Relaxed crystal structures

YRu3P4 (P-6m2), relaxed in r2SCAN+rVV10:
{"group": "P-6m2", "cell": {"a": 3.659, "c": 10.916}, "sites": [["Y", "1a", 0, 0, 0], ["Ru", "1d", "1/3", "2/3", 0.5], ["Ru", "2h", "1/3", "2/3", 0.244], ["P", "2g", 0, 0, 0.3908], ["P", "2i", "2/3", "1/3", 0.1677]]}

YRu3P4 (Cmcm), relaxed in r2SCAN+rVV10:
{"group": "Cmcm", "cell": {"a": 3.906, "b": 11.794, "c": 10.824}, "sites": [["Y", "4c", 0, 0.1761, 0.25], ["Ru", "8f", 0, 0.387, 0.0608], ["Ru", "4c", 0, 0.9052, 0.25], ["P", "8f", 0, 0.2288, 0.5899], ["P", "4c", 0, 0.4972, 0.25], ["P", "4a", 0, 0, 0]]}

YRu3P4 (P-6m2), relaxed in r2SCAN+rVV10:
{"group": "P-6m2", "cell": {"a": 6.317, "c": 3.46}, "sites": [["Y", "1a", 0, 0, 0], ["Ru", "3j", 0.4972, 0.5028, 0], ["P", "3k", 0.8114, 0.1886, 0.5], ["P", "1d", "1/3", "2/3", 0.5]]}

NaRu3P4 (P-6m2), no spin, relaxed in r2SCAN+rVV10:
{"group": "P-6m2", "cell": {"a": 7.089, "c": 2.79}, "sites": [["Na", "1a", 0, 0, 0], ["Ru", "3j", 0.4991, 0.5009, 0], ["P", "3k", 0.8149, 0.1851, 0.5], ["P", "1d", "1/3", "2/3", 0.5]]}

YRu3P4 (Pc), relaxed in r2SCAN+rVV10:
{"group": "Pc", "cell": {"a": 15.024, "b": 5.813, "c": 5.79, "beta": 85.19}, "sites": [["Y", "2a", 0, 0.722, 0], ["Y", "2a", 0.3154, 0.7641, 0.4256], ["Ru", "2a", 0.1581, 0.0006, 0.2034], ["Ru", "2a", 0.1608, 0.4999, 0.205], ["Ru", "2a", 0.4839, 0.0123, 0.1456], ["Ru", "2a", 0.4629, 0.5034, 0.1395], ["Ru", "2a", 0.6727, 0.7593, 0.119], ["Ru", "2a", 0.8347, 0.7425, 0.3503], ["P", "2a", 0.0808, 0.7514, 0.4711], ["P", "2a", 0.2361, 0.751, 0.9392], ["P", "2a", 0.3946, 0.7608, 0.9055], ["P", "2a", 0.5415, 0.7218, 0.37], ["P", "2a", 0.6393, 0.8676, 0.7443], ["P", "2a", 0.6988, 0.613, 0.4888], ["P", "2a", 0.8183, 0.8855, 0.9798], ["P", "2a", 0.8657, 0.6249, 0.7124]]}

YRu3P4 (P21/m), relaxed in r2SCAN+rVV10:
{"group": "P2_1/m", "cell": {"a": 7.498, "b": 5.727, "c": 5.622, "beta": 98.9}, "sites": [["Y", "2e", 0.331, 0.25, 0.3427], ["Ru", "2c", 0, 0, 0.5], ["Ru", "4f", 0.3223, -0.0088, 0.8492], ["P", "2e", 0.0923, 0.25, 0.8481], ["P", "2e", 0.0553, 0.75, 0.8475], ["P", "2e", 0.4273, 0.75, 0.1848], ["P", "2e", 0.2783, 0.75, 0.4905]]}

YRu3P4 (P21/m), no spin, relaxed in r2SCAN+rVV10:
{"group": "P2_1/m", "cell": {"a": 8.555, "b": 5.696, "c": 5.308, "beta": 76.95}, "sites": [["Y", "2e", 0.3193, 0.25, 0.4367], ["Ru", "2e", 0.0255, 0.75, 0.5099], ["Ru", "4f", 0.3535, -0.0055, 0.9233], ["P", "4f", 0.0861, 0.0063, 0.1384], ["P", "2e", 0.4369, 0.75, 0.2165], ["P", "2e", 0.2707, 0.75, 0.6333]]}

YRu3P4 (Pnnm), relaxed in r2SCAN+rVV10:
{"group": "Pnnm", "cell": {"a": 5.176, "b": 5.802, "c": 8.614}, "sites": [["Y", "2a", 0, 0, 0], ["Ru", "2c", 0, 0.5, 0], ["Ru", "4f", 0, 0.5, 0.3275], ["P", "8h", 0.1713, 0.1257, 0.3325]]}

YRu3P4 (P-1), relaxed in r2SCAN+rVV10:
{"group": "P-1", "cell": {"a": 7.491, "b": 5.828, "c": 5.752, "alpha": 88.95, "beta": 99.87, "gamma": 87.64}, "sites": [["Y", "2i", 0.3072, 0.2724, 0.8191], ["Ru", "1a", 0, 0, 0], ["Ru", "1g", 0, 0.5, 0.5], ["Ru", "2i", 0.3376, -0.0055, 0.339], ["Ru", "2i", 0.3405, 0.5078, 0.3081], ["P", "2i", 0.0576, 0.3744, 0.1475], ["P", "2i", 0.0477, 0.8707, 0.3937], ["P", "2i", 0.2858, 0.7833, 0.0043], ["P", "2i", 0.4236, 0.7459, 0.6579]]}

YRu3P4 (P-1), relaxed in r2SCAN+rVV10:
{"group": "P-1", "cell": {"a": 36.865, "b": 5.775, "c": 5.746, "alpha": 89.81, "beta": 91.13, "gamma": 90.1}, "sites": [["Y", "2i", 0.202, 0.7523, 0.7788], ["Y", "2i", 0.2721, 0.2524, 0.0617], ["Y", "2i", 0.336, 0.7503, 0.325], ["Y", "2i", 0.4017, 0.2498, 0.5939], ["Y", "2i", 0.4673, 0.75, 0.8654], ["Ru", "1a", 0, 0, 0], ["Ru", "1g", 0, 0.5, 0.5], ["Ru", "2i", 0.0687, 0.2441, 0.0078], ["Ru", "2i", 0.0684, 0.7413, 0.5111], ["Ru", "2i", 0.1387, 0.4836, 0.0199], ["Ru", "2i", 0.1353, 0.992, 0.5117], ["Ru", "2i", 0.2056, 0.486, 0.2935], ["Ru", "2i", 0.2062, -0.003, 0.2622], ["Ru", "2i", 0.2707, -0.0017, 0.5618], ["Ru", "2i", 0.2712, 0.5002, 0.5543], ["Ru", "2i", 0.3367, -0.0014, 0.8255], ["Ru", "2i", 0.3365, 0.4989, 0.8276], ["Ru", "2i", 0.402, -0.0011, 0.0954], ["Ru", "2i", 0.402, 0.4992, 0.0945], ["Ru", "2i", 0.4673, -0.0002, 0.3652], ["Ru", "2i", 0.4673, 0.4996, 0.3658], ["P", "2i", 0.0117, 0.3775, 0.1272], ["P", "2i", 0.0116, 0.8775, 0.376], ["P", "2i", 0.0807, 0.6178, 0.1383], ["P", "2i", 0.0798, 0.1197, 0.3848], ["P", "2i", 0.0574, 0.8644, 0.8833], ["P", "2i", 0.0569, 0.3647, 0.6335], ["P", "2i", 0.149, 0.8627, 0.1487], ["P", "2i", 0.1473, 0.3673, 0.4032], ["P", "2i", 0.1263, 0.1071, 0.8847], ["P", "2i", 0.1269, 0.6189, 0.644], ["P", "2i", 0.1941, 0.2684, 0.9651], ["P", "2i", 0.2216, 0.2415, 0.5932], ["P", "2i", 0.254, 0.7524, 0.2481], ["P", "2i", 0.2867, 0.7469, 0.8662], ["P", "2i", 0.3199, 0.2491, 0.5195], ["P", "2i", 0.3528, 0.2482, 0.1347], ["P", "2i", 0.3858, 0.7492, 0.7853], ["P", "2i", 0.4179, 0.7487, 0.4039], ["P", "2i", 0.4513, 0.2499, 0.056], ["P", "2i", 0.4833, 0.2493, 0.6745]]}

YRu3P4 (P21/m), relaxed in r2SCAN+rVV10:
{"group": "P2_1/m", "cell": {"a": 39.846, "b": 5.718, "c": 5.34, "beta": 86.55}, "sites": [["Y", "2e", 0.2165, 0.25, 0.4293], ["Y", "2e", 0.2811, 0.75, 0.6675], ["Y", "2e", 0.3443, 0.25, 0.9083], ["Y", "2e", 0.4068, 0.75, 0.1441], ["Y", "2e", 0.4689, 0.25, 0.3818], ["Ru", "2e", 0, 0.75, 0.4999], ["Ru", "4f", 0.0733, -0.0007, 0.9673], ["Ru", "2e", 0.1468, 0.75, 0.4367], ["Ru", "2e", 0.1439, 0.25, 0.4275], ["Ru", "4f", 0.2206, 0.9969, 0.9324], ["Ru", "4f", 0.2828, 0.0011, 0.1709], ["Ru", "4f", 0.3447, -0.0004, 0.4102], ["Ru", "4f", 0.4068, -0.0001, 0.6449], ["Ru", "4f", 0.4689, 0.0003, 0.8818], ["P", "4f", 0.0183, -0.0003, 0.1566], ["P", "2e", 0.0549, 0.25, 0.6429], ["P", "2e", 0.0551, 0.75, 0.6398], ["P", "2e", 0.0909, 0.25, 0.2913], ["P", "2e", 0.0919, 0.75, 0.2954], ["P", "4f", 0.1282, 0.0011, 0.7743], ["P", "4f", 0.1649, 0.0071, 0.09], ["P", "2e", 0.2026, 0.75, 0.6158], ["P", "2e", 0.2366, 0.75, 0.239], ["P", "2e", 0.2651, 0.25, 0.8557], ["P", "2e", 0.2984, 0.25, 0.4816], ["P", "2e", 0.3281, 0.75, 0.097], ["P", "2e", 0.3607, 0.75, 0.7226], ["P", "2e", 0.3906, 0.25, 0.332], ["P", "2e", 0.4229, 0.25, 0.9576], ["P", "2e", 0.4528, 0.75, 0.5689], ["P", "2e", 0.485, 0.75, 0.1948]]}

YRu3P4 (P-1), relaxed in r2SCAN+rVV10:
{"group": "P-1", "cell": {"a": 14.942, "b": 5.777, "c": 5.768, "alpha": 88.73, "beta": 91.37, "gamma": 89.24}, "sites": [["Y", "2i", 0.3409, 0.0092, 0.2478], ["Y", "2i", 0.3384, 0.5039, 0.7347], ["Ru", "1a", 0, 0, 0], ["Ru", "1g", 0, 0.5, 0.5], ["Ru", "2i", 0.1774, 0.2692, 0.9926], ["Ru", "2i", 0.1796, 0.2535, 0.4901], ["Ru", "2i", 0.1938, 0.7651, 0.9817], ["Ru", "2i", 0.5038, 0.2503, 0.0009], ["Ru", "2i", 0.4978, 0.2514, 0.5005], ["P", "2i", 0.026, 0.1235, 0.6237], ["P", "2i", 0.0317, 0.3756, 0.1223], ["P", "2i", 0.1296, 0.9646, 0.2529], ["P", "2i", 0.1329, 0.5539, 0.7055], ["P", "2i", 0.2683, 0.0098, 0.7304], ["P", "2i", 0.2657, 0.5018, 0.2363], ["P", "2i", 0.4228, 0.007, 0.7467], ["P", "2i", 0.4212, 0.4992, 0.243]]}

YRu3P4 (P-1), no spin, relaxed in r2SCAN+rVV10:
{"group": "P-1", "cell": {"a": 22.347, "b": 5.789, "c": 5.739, "alpha": 89.7, "beta": 92.54, "gamma": 97.33}, "sites": [["Y", "2i", 0.2218, 0.6189, 0.7913], ["Y", "2i", 0.3385, 0.1748, 0.0851], ["Y", "2i", 0.4451, 0.724, 0.3599], ["Ru", "1a", 0, 0, 0], ["Ru", "1g", 0, 0.5, 0.5], ["Ru", "2i", 0.1163, 0.2981, 0.0215], ["Ru", "2i", 0.1111, 0.8037, 0.5137], ["Ru", "2i", 0.2277, 0.3547, 0.306], ["Ru", "2i", 0.2288, 0.8664, 0.2747], ["Ru", "2i", 0.3362, 0.9199, 0.5845], ["Ru", "2i", 0.337, 0.4225, 0.577], ["Ru", "2i", 0.4458, 0.9736, 0.8592], ["Ru", "2i", 0.4454, 0.4736, 0.8622], ["P", "2i", 0.0194, 0.3853, 0.1292], ["P", "2i", 0.0189, 0.8862, 0.3776], ["P", "2i", 0.1338, 0.6848, 0.1525], ["P", "2i", 0.1307, 0.1884, 0.4064], ["P", "2i", 0.0958, 0.9116, 0.8856], ["P", "2i", 0.0968, 0.4238, 0.6433], ["P", "2i", 0.2088, 0.1284, 0.9755], ["P", "2i", 0.2545, 0.1233, 0.6085], ["P", "2i", 0.3083, 0.6608, 0.2678], ["P", "2i", 0.3626, 0.6813, 0.8921], ["P", "2i", 0.418, 0.2108, 0.5509], ["P", "2i", 0.4727, 0.2361, 0.1722]]}

YRu3P4 (P21/m), no spin, relaxed in r2SCAN+rVV10:
{"group": "P2_1/m", "cell": {"a": 24.141, "b": 5.72, "c": 5.331, "beta": 85.12}, "sites": [["Y", "2e", 0.2372, 0.25, 0.4311], ["Y", "2e", 0.3436, 0.75, 0.659], ["Y", "2e", 0.4483, 0.25, 0.8883], ["Ru", "2a", 0, 0, 0], ["Ru", "2e", 0.1213, 0.75, 0.457], ["Ru", "2e", 0.1164, 0.25, 0.4473], ["Ru", "4f", 0.2432, 0.9969, 0.9344], ["Ru", "4f", 0.3463, 0.001, 0.1617], ["Ru", "4f", 0.4486, -0.0004, 0.3896], ["P", "2e", 0.0293, 0.25, 0.3201], ["P", "2e", 0.0306, 0.75, 0.322], ["P", "4f", 0.0908, 0.0014, 0.7971], ["P", "4f", 0.1515, 0.0071, 0.1054], ["P", "2e", 0.2136, 0.75, 0.621], ["P", "2e", 0.2699, 0.75, 0.2383], ["P", "2e", 0.317, 0.25, 0.8496], ["P", "2e", 0.3721, 0.25, 0.4699], ["P", "2e", 0.4213, 0.75, 0.0791], ["P", "2e", 0.4756, 0.75, 0.6986]]}

YRu3P4 (P21/c), relaxed in r2SCAN+rVV10:
{"group": "P2_1/c", "cell": {"a": 29.563, "b": 5.735, "c": 5.747, "beta": 94.83}, "sites": [["Y", "4e", 0.0802, 0.0009, 0.2847], ["Y", "4e", 0.2434, 0.0112, 0.853], ["Ru", "4e", 0.0001, 0.7497, 0.5001], ["Ru", "4e", 0.1605, 0.2503, 0.5705], ["Ru", "4e", 0.1605, 0.7489, 0.5709], ["Ru", "4e", 0.3253, 0.719, 0.6525], ["Ru", "4e", 0.3342, 0.2269, 0.6024], ["Ru", "4e", 0.4574, 0.5061, 0.8586], ["P", "4e", 0.04, 0.0002, 0.7668], ["P", "4e", 0.1209, -0.0001, 0.8025], ["P", "4e", 0.2, 0.5018, 0.8385], ["P", "4e", 0.2759, 0.5107, 0.8768], ["P", "4e", 0.3673, 0.5278, 0.3881], ["P", "4e", 0.3804, 0.0421, 0.3515], ["P", "4e", 0.4419, 0.6119, 0.4696], ["P", "4e", 0.4707, 0.1336, 0.734]]}

YRu3P4 (P21/c), no spin, relaxed in r2SCAN+rVV10:
{"group": "P2_1/c", "cell": {"a": 36.749, "b": 5.746, "c": 5.753, "beta": 87.23}, "sites": [["Y", "2a", 0, 0, 0], ["Y", "4e", 0.1289, 0.0006, 0.4602], ["Y", "4e", 0.2595, 0.0112, 0.9178], ["Ru", "4e", 0.0644, 0.2501, 0.7298], ["Ru", "4e", 0.0644, 0.7499, 0.7298], ["Ru", "4e", 0.1933, 0.2502, 0.6915], ["Ru", "4e", 0.1932, 0.749, 0.6921], ["Ru", "4e", 0.3253, 0.719, 0.6613], ["Ru", "4e", 0.3325, 0.2268, 0.6051], ["Ru", "4e", 0.4314, 0.5056, 0.778], ["Ru", "2d", 0.5, 0, 0.5], ["P", "4e", 0.0326, -0.0002, 0.4897], ["P", "4e", 0.0966, 0.0001, 0.9694], ["P", "4e", 0.1615, -0.0002, 0.9508], ["P", "4e", 0.2249, 0.5019, 0.9326], ["P", "4e", 0.2858, 0.5109, 0.9199], ["P", "4e", 0.359, 0.5276, 0.3683], ["P", "4e", 0.3696, 0.0424, 0.3224], ["P", "4e", 0.4188, 0.6125, 0.3992], ["P", "4e", 0.4422, 0.1329, 0.6444], ["P", "4e", 0.4887, 0.874, 0.1267]]}
